Relaxed surfaces of Ga3In3As2P4 (I-42d)

Miller indices refer to the conventional cell with roughly a = 5.8 Å, c = 34.4 Å. A slab's termination, or an adsorbate's site, needn't be the most stable one. Unless it was free, the lattice is the bulk crystal's, which may come from another functional.

A (110) slab (12 As, 18 Ga, 18 In and 24 P atoms), relaxed in r2SCAN:
72
Lattice="8.1427 0 0 -4.0714 17.1313 0 0 0 24.7385" pbc="T T F"
As 0.103 4.286 6.864
P 4.186 9.954 6.991
P 0.108 15.834 6.999
As 3.945 4.381 7.103
P -0.13 10.017 7.207
P 3.947 15.888 7.217
In 6.116 3.097 7.735
In 2.051 8.827 7.718
In -2.025 14.657 7.658
Ga 2.001 14.695 7.691
Ga 1.996 3.122 7.771
Ga -2.074 8.846 7.762
As 1.939 12.761 9.143
In 0.014 5.62 9.169
Ga 4.073 5.653 9.213
P 6.017 7.038 9.226
Ga 0.001 11.246 9.224
In 4.086 11.266 9.203
P 1.933 1.333 9.262
In 0.009 17.068 9.252
Ga 4.072 17.062 9.271
As -1.926 12.752 9.427
P 6.216 1.308 9.513
P 2.138 7.017 9.477
As 4.187 4.211 11.231
P 0.117 9.875 11.198
P 4.181 15.66 11.215
In 2.044 14.236 11.345
In 2.046 2.723 11.428
Ga 6.105 2.698 11.448
As -0.107 4.209 11.422
Ga 2.033 8.458 11.392
In 6.118 8.464 11.377
P 3.963 9.869 11.384
Ga -2.037 14.265 11.385
P -0.103 15.655 11.413
P 1.933 7.09 13.325
In 0.011 11.289 13.31
Ga 4.07 11.263 13.291
As -2.143 12.774 13.317
Ga -0.002 17.023 13.347
P 5.998 1.303 13.354
Ga -0.002 5.7 13.353
In 4.079 5.67 13.394
In 4.082 17.029 13.361
P 2.153 1.309 13.541
P 6.216 7.094 13.524
As 2.152 12.776 13.508
P 4.181 9.874 15.226
As 0.109 4.186 15.311
P 0.102 15.583 15.262
Ga 2.037 2.681 15.514
In 6.122 2.7 15.536
In 2.044 8.503 15.486
Ga 6.108 8.496 15.467
P -0.103 9.899 15.477
Ga 2.037 14.218 15.526
P 3.981 15.603 15.512
As 3.975 4.195 15.596
In -2.022 14.185 15.569
Ga -0.038 0.281 16.977
In 4.087 0.261 17.021
Ga 4.037 6.129 17.047
Ga -0.04 11.688 16.968
In 4.08 11.663 17.003
In 0.011 6.092 17.08
P 1.906 1.451 17.532
P 5.983 7.322 17.522
As 1.909 12.947 17.636
P 6.222 1.389 17.748
P 2.143 7.268 17.739
As -1.933 12.852 17.875

A (106) slab (24 As, 36 Ga, 36 In and 48 P atoms), relaxed in r2SCAN:
144
Lattice="5.7578 0 0 0 48.6559 0 0 0 24.7375" pbc="T T F"
As 4.351 36.557 6.877
P 4.304 4.067 7.049
P 4.321 20.223 6.991
As 4.247 24.221 6.968
As 4.579 48.561 7.005
P 4.203 7.911 7.081
As 4.478 11.891 7.105
P 4.535 32.21 7.093
P 4.198 40.397 7.138
P 4.521 16.051 7.181
P 4.418 44.227 7.192
P 4.419 28.052 7.276
In 3.255 34.314 7.636
In 3.126 1.939 7.712
Ga 3.237 9.92 7.744
In 3.133 14.023 7.747
In 3.179 18.1 7.733
Ga 3.244 22.15 7.705
In 3.254 46.414 7.667
Ga 3.18 5.951 7.788
Ga 3.14 26.197 7.829
In 3.183 30.188 7.75
Ga 3.141 38.438 7.788
Ga 3.178 42.367 7.815
In 5.638 3.889 9.243
In 5.694 7.917 9.17
As 1.361 10.103 9.234
In 5.672 20.076 9.181
In 5.637 24.222 9.229
Ga 5.667 32.198 9.174
In 5.618 36.383 9.215
In 5.673 40.375 9.237
Ga 5.695 44.373 9.177
Ga 5.64 12.065 9.278
Ga 5.634 16.031 9.276
P 1.357 26.301 9.319
Ga 5.674 28.192 9.282
P 1.202 30.199 9.324
P 1.364 42.478 9.257
As 1.198 46.478 9.265
Ga 5.613 48.553 9.252
P 1.473 5.892 9.37
P 1.194 14.042 9.379
P 1.31 17.939 9.439
As 1.488 22.16 9.357
As 1.325 34.202 9.39
P 1.475 38.362 9.415
P 1.311 1.773 9.476
P 4.23 16.117 11.231
As 4.238 32.367 11.197
P 4.218 48.598 11.216
P 4.076 3.845 11.309
P 4.388 11.998 11.338
Ga 2.779 18.01 11.345
As 4.084 20.094 11.302
P 4.398 28.173 11.329
P 4.082 36.329 11.307
As 4.407 44.426 11.298
Ga 2.777 1.843 11.389
Ga 2.791 5.85 11.37
As 4.255 7.816 11.392
In 2.791 9.987 11.44
In 2.781 14.001 11.421
P 4.253 24.052 11.421
In 2.805 26.163 11.447
In 2.791 30.181 11.369
Ga 2.773 34.337 11.397
Ga 2.795 38.333 11.418
P 4.246 40.223 11.397
In 2.811 42.348 11.39
In 2.768 46.477 11.39
Ga 2.788 22.175 11.451
In 5.67 3.82 13.297
As 1.377 5.99 13.346
Ga 5.656 11.964 13.349
In 5.647 15.985 13.348
In 5.69 20.114 13.347
P 1.367 22.239 13.341
Ga 5.674 24.129 13.319
Ga 5.652 28.126 13.34
In 5.684 36.299 13.291
P 1.374 38.411 13.317
Ga 5.667 40.287 13.286
In 5.66 48.461 13.316
P 1.509 1.808 13.4
Ga 5.67 7.957 13.368
P 1.197 9.962 13.429
As 1.528 18.036 13.44
P 1.203 26.133 13.43
In 5.67 32.282 13.368
P 1.52 34.289 13.409
As 1.205 42.369 13.436
Ga 5.657 44.453 13.392
P 1.339 13.864 13.521
As 1.359 30.095 13.541
P 1.351 46.346 13.506
P 4.189 12.033 15.262
P 4.354 24.1 15.322
As 4.204 28.261 15.347
P 4.189 44.523 15.298
P 4.352 7.914 15.367
P 4.081 32.263 15.414
P 4.236 36.162 15.419
As 4.367 40.302 15.381
P 4.073 48.421 15.359
Ga 2.761 1.742 15.459
As 4.24 3.704 15.503
In 2.759 9.918 15.495
Ga 2.734 13.91 15.486
As 4.077 15.985 15.472
P 4.243 19.984 15.481
In 2.794 22.087 15.501
In 2.739 26.079 15.523
Ga 2.795 34.27 15.455
In 2.758 38.241 15.509
Ga 2.755 46.432 15.461
In 2.815 5.889 15.568
Ga 2.816 18.089 15.561
Ga 2.788 30.264 15.564
In 2.793 42.386 15.556
Ga 0.301 7.855 16.949
Ga 0.299 20.095 16.922
Ga 0.262 24.024 16.95
Ga 0.261 36.265 16.908
Ga 0.359 3.887 16.993
In 0.247 11.868 17.025
In 0.304 32.275 16.987
Ga 0.365 40.312 17.032
In 0.301 44.362 17.005
In 0.254 48.439 16.99
In 0.375 16.048 17.071
In 0.376 28.149 17.102
P 1.539 18.236 17.546
P 1.54 34.411 17.461
As 1.599 1.916 17.633
P 1.319 22.065 17.599
P 1.656 30.253 17.644
P 1.642 46.412 17.557
P 1.324 5.895 17.657
P 1.425 9.739 17.689
As 1.7 13.902 17.733
P 1.443 42.24 17.747
As 1.368 38.241 17.77
As 1.473 25.905 17.86

A (107) slab (12 As, 18 Ga, 18 In and 24 P atoms), relaxed in r2SCAN with the first 26 atoms held:
72
Lattice="5.7578 0 0 -2.8789 26.4498 0 0 0 25.3156" pbc="T T F"
Ga 2.879 16.251 10.687
As -1.595 18.321 10.899
Ga 2.879 20.391 11.111
P -1.437 22.268 11.334
In 2.879 24.385 11.365
P -1.287 26.388 11.494
In 0 1.942 11.634
As 1.439 4.118 11.731
Ga 0 6.069 12.044
P 1.287 8.065 12.165
Ga 0 10.063 12.298
P 1.437 11.947 12.528
In 0 14.07 12.566
As 1.595 16.128 12.764
In 0 18.185 12.961
P 1.437 20.308 13
Ga 0 22.192 13.23
P 1.287 24.19 13.363
Ga 0 26.186 13.484
As 4.318 1.688 13.797
In 2.879 3.863 13.894
P 4.471 5.868 14.033
In 2.879 7.87 14.162
P 4.321 9.987 14.194
Ga 2.879 11.865 14.416
As 4.163 13.934 14.629
As -2.254 22.065 7.418
P -1.383 26.333 7.44
P 1.708 4.173 7.594
As 1.567 8.565 7.72
Ga 3.046 24.461 7.944
In 0.34 2.082 8.026
P 1.406 12.413 8.246
In 0.433 6.265 8.273
P 1.694 16.217 8.609
Ga 0.329 10.394 8.71
As 1.806 20.777 8.904
Ga 0.377 14.32 9.058
In -0.204 22.457 9.148
In 0.474 18.331 9.165
Ga 2.794 0.062 9.439
P 1.242 24.578 9.353
P 4.121 2.039 9.606
Ga 2.843 4.065 9.677
As 4.28 6.043 10.028
In 2.8 8.229 10.071
P 4.421 10.216 10.316
In 2.846 12.226 10.38
P -1.459 14.355 10.478
Ga 2.87 15.993 14.903
P -1.464 17.896 15.025
In 2.867 20.007 15.166
P -1.336 22.027 15.187
In 2.805 24.01 15.463
As -1.464 26.175 15.48
Ga -0.007 1.711 15.845
P 1.313 3.696 15.907
Ga 0.111 5.738 16.081
P 1.538 7.647 16.298
In 0.46 13.795 16.276
In -0.147 9.655 16.421
Ga 0.384 17.89 16.444
As 1.721 11.594 16.693
Ga 0.345 21.837 16.789
P 1.606 15.98 16.889
In 0.458 25.959 17.235
Ga 3.688 7.768 17.332
P 1.395 19.819 17.252
In 3.313 3.681 17.475
As 1.567 23.654 17.797
P 4.632 1.556 17.922
P 4.602 5.749 18.079

A (105) slab (12 As, 18 Ga, 18 In and 24 P atoms), relaxed in r2SCAN with the first 26 atoms held:
72
Lattice="5.7578 0 0 -2.8789 22.3759 0 0 0 27.4166" pbc="T T F"
In 0 22.236 11.43
As 1.595 20.175 11.578
In 0 18.114 11.726
P 1.437 16.014 12.042
Ga 0 14.118 12.129
P 1.287 12.126 12.332
Ga 0 10.137 12.545
As 1.439 8.161 12.562
In 0 6 12.828
P 1.592 4 13.025
In 0 2.004 13.231
Ga 2.879 20.399 13.647
P -1.437 22.287 13.553
As -1.595 18.323 13.782
Ga 2.879 16.247 13.918
P -1.437 14.359 14.012
In 2.879 12.266 14.333
P -1.287 10.27 14.54
In 2.879 8.27 14.736
Ga 2.879 4.133 15.02
As 4.318 6.109 15.003
P 4.165 2.145 15.233
Ga 2.879 0.152 15.435
P 1.437 20.632 15.523
In 0 18.532 15.838
As 1.595 16.471 15.986
P 1.492 19.87 7.462
As 3.547 2.396 7.584
P 1.378 15.926 7.739
As 1.578 12.017 7.852
In 0.261 22.091 7.866
Ga 0.314 17.964 8.189
P 1.844 7.72 8.415
Ga 0.329 13.994 8.528
In 0.463 9.843 8.788
P 1.732 3.308 9.022
In 0.534 5.695 9.076
Ga -0.235 1.873 9.202
Ga 2.797 19.987 9.441
As -1.816 22.126 9.39
P -1.502 18.121 9.615
In 2.834 16.002 9.865
P -1.339 14.007 10.149
In 2.805 12.007 10.234
Ga 2.915 7.8 10.549
As 4.302 9.837 10.554
P 4.263 5.759 10.712
Ga 2.917 3.788 11.075
P 4.328 1.951 11.205
In -0.044 14.433 16.133
P 1.396 12.334 16.39
P 1.234 8.482 16.749
Ga -0.107 10.513 16.65
As 1.399 4.439 16.977
Ga -0.007 6.47 17.025
In -0.066 2.275 17.342
P 1.546 0.281 17.396
In 2.868 20.647 17.706
P -1.431 18.569 17.932
Ga 2.951 16.65 18.109
In 3.221 8.589 18.336
Ga 2.825 12.589 18.273
As -1.48 14.58 18.309
In 3.33 4.442 18.744
P 4.351 10.797 18.655
Ga 3.233 0.284 19.012
P 4.594 6.598 19.081
Ga 0.427 18.671 19.341
In 0.956 14.362 19.544
As 4.441 2.278 19.695
P 1.41 20.755 19.808
P 1.654 16.846 20.053
